Relaxed surfaces of CuAl2 (Fm-3m)

Miller indices refer to the conventional cell with roughly a = 5.7 Å. A slab's termination, or an adsorbate's site, needn't be the most stable one. Unless it was free, the lattice is the bulk crystal's, which may come from another functional.

A (111) slab (10 Al and 5 Cu atoms), relaxed in PBEsol:
15
Lattice="4.0492 0 0 -2.0246 3.5067 0 0 0 29.0178" pbc="T T F"
Al 2.025 1.169 7.172
Cu 0 0 7.848
Al 0 2.338 8.692
Al 0 0 10.329
Cu 0 2.338 11.203
Al 2.025 1.169 12.008
Al 0 2.338 13.682
Cu 2.025 1.169 14.509
Al 0 0 15.335
Al 2.025 1.169 17.01
Cu 0 0 17.815
Al 0 2.338 18.689
Al 0 0 20.326
Cu 0 2.338 21.17
Al 2.025 1.169 21.846

A (110) slab (16 Al and 8 Cu atoms), relaxed in PBEsol:
24
Lattice="4.0492 0 0 0 5.7265 0 0 0 28.3123" pbc="T T F"
Cu 0 0 7.08
Al 2.025 1.43 7.091
Al 2.025 4.296 7.091
Al 0 1.431 9.089
Cu 2.025 2.863 9.107
Al 0 4.295 9.089
Cu 0 0 11.119
Al 2.025 1.423 11.127
Al 2.025 4.304 11.127
Cu 2.025 2.863 13.134
Al 0 1.431 13.15
Al 0 4.295 13.15
Cu 0 0 15.178
Al 2.025 1.432 15.162
Al 2.025 4.295 15.162
Al 0 1.44 17.186
Cu 2.025 2.863 17.193
Al 0 4.286 17.186
Cu 0 0 19.205
Al 2.025 1.432 19.223
Al 2.025 4.295 19.223
Al 0 1.433 21.222
Cu 2.025 2.863 21.232
Al 0 4.293 21.222

A (331) slab (20 Al and 10 Cu atoms), relaxed in PBEsol:
30
Lattice="4.0492 0 0 2.0246 8.8251 0 0 0 26.6206" pbc="T T F"
Al 2.019 1.256 7.319
Cu 2.018 8.751 7.448
Al 4.043 7.346 7.74
Al 4.041 4.669 8.395
Cu 2.018 3.292 8.687
Al 4.044 1.925 9.002
Al 2.018 7.887 9.711
Cu 4.045 6.508 10.072
Al 2.021 5.105 10.359
Al 2.021 2.329 11.001
Cu 4.047 0.95 11.32
Al 4.049 8.397 11.665
Al 4.047 5.557 12.335
Cu 2.024 4.17 12.675
Al 4.05 2.777 12.985
Al 4.048 0.01 13.635
Cu 4.05 7.442 13.946
Al 2.027 6.055 14.286
Al 2.025 3.215 14.955
Cu 4.051 1.837 15.3
Al 2.028 0.458 15.619
Al 4.053 6.507 16.261
Cu 2.029 5.104 16.549
Al 4.056 3.725 16.91
Al 4.054 0.862 17.619
Cu 4.056 8.32 17.933
Al 2.032 6.943 18.226
Al 2.031 4.266 18.881
Cu 4.056 2.861 19.172
Al 2.031 1.531 19.301

A (210) slab (20 Al and 10 Cu atoms), relaxed in PBEsol:
30
Lattice="5.7265 0 0 -2.8632 6.4024 0 0 0 26.9448" pbc="T T F"
Cu 0.005 3.919 7.832
Al 1.401 2.044 8.321
Al 4.334 2.04 8.327
Al -0.007 6.275 8.262
Cu 0.008 0.039 8.937
Al -1.507 4.459 9.672
Al 1.513 4.462 9.672
Cu 2.866 2.532 10.325
Al 1.409 0.655 10.913
Al 4.322 0.655 10.911
Cu 0.001 5.13 11.52
Al -1.419 3.207 12.211
Al 1.422 3.21 12.209
Cu 0.001 1.278 12.827
Al -1.423 5.763 13.473
Al 1.423 5.761 13.472
Cu 2.862 3.844 14.118
Al 1.441 1.912 14.736
Al 4.283 1.914 14.733
Cu -0.001 6.394 15.425
Al -1.459 4.467 16.034
Al 1.454 4.467 16.032
Cu -0.002 2.59 16.62
Al 1.35 0.66 17.273
Al 4.37 0.663 17.273
Cu 2.856 5.083 18.008
Al 1.462 3.078 18.624
Al 4.256 3.082 18.618
Al 0.007 5.25 18.683
Cu 2.858 1.203 19.113

A (311) slab (54 Al and 27 Cu atoms), relaxed in PBEsol:
81
Lattice="7.0135 0 0 3.5067 11.6306 0 0 0 30.5427" pbc="T T F"
Al 3.685 3.61 7.984
Cu 1.319 3.689 8.421
Al 2.303 1.301 8.497
Cu 2.598 7.88 8.51
Cu 3.688 11.601 8.507
Al 4.85 0.803 8.691
Al 6.015 4.52 8.808
Al 7.258 8.383 8.825
Al 4.745 9.212 8.807
Al 8.331 5.941 9.475
Al 9.249 10.02 9.635
Al 7 2.12 9.732
Cu 6.875 10.662 9.851
Cu 5.924 6.715 9.998
Cu 4.721 2.815 10.162
Al 2.41 3.504 10.608
Al 3.592 7.32 10.606
Al 4.679 11.32 10.717
Al 4.744 4.944 11.342
Al 3.549 1.041 11.382
Al 5.895 8.819 11.38
Cu 2.339 5.629 11.796
Cu 3.473 9.504 11.772
Cu 1.185 1.782 11.884
Al 7.042 6.345 12.207
Al 8.147 10.237 12.208
Al 5.86 2.474 12.307
Al 9.336 7.749 13.104
Al 6.997 0 13.162
Al 8.186 3.896 13.153
Cu 4.675 0.691 13.547
Cu 5.855 4.602 13.538
Cu 7.013 8.467 13.518
Al 2.352 1.405 14.011
Al 3.517 5.28 13.97
Al 4.673 9.163 13.959
Al 4.687 2.82 14.85
Al 5.853 6.702 14.829
Al 7.019 10.567 14.832
Cu 2.349 3.528 15.292
Cu 3.496 7.397 15.251
Cu 4.676 11.278 15.271
Al 5.839 0.359 15.71
Al 7.005 4.224 15.714
Al 8.171 8.105 15.693
Al 3.493 9.52 16.532
Al 1.171 1.762 16.584
Al 2.328 5.646 16.572
Cu 5.845 2.459 17.025
Cu 7.004 6.324 17.004
Cu 8.183 10.235 16.995
Al 3.522 3.176 17.439
Al 4.672 7.03 17.39
Al 5.861 10.925 17.381
Al 6.998 8.452 18.236
Al 4.711 0.689 18.335
Al 5.816 4.58 18.336
Cu 3.506 5.297 18.747
Cu 4.659 9.144 18.659
Cu 2.372 1.421 18.771
Al 6.963 2.107 19.163
Al 8.114 5.982 19.2
Al 9.309 9.884 19.161
Al 4.673 11.236 19.825
Al 2.252 3.606 19.936
Al 3.434 7.422 19.934
Cu 8.137 8.111 20.381
Cu 6.934 4.21 20.544
Cu 5.983 0.264 20.692
Al 5.858 8.806 20.81
Al 3.609 0.905 20.907
Al 4.527 4.985 21.068
Al 1.099 1.714 21.736
Al 5.6 2.543 21.717
Al 6.843 6.406 21.735
Al 8.009 10.122 21.851
Cu 3.246 3.046 22.032
Al 3.542 9.625 22.045
Cu 5.664 10.955 22.036
Cu 4.525 7.236 22.122
Al 9.173 7.316 22.559
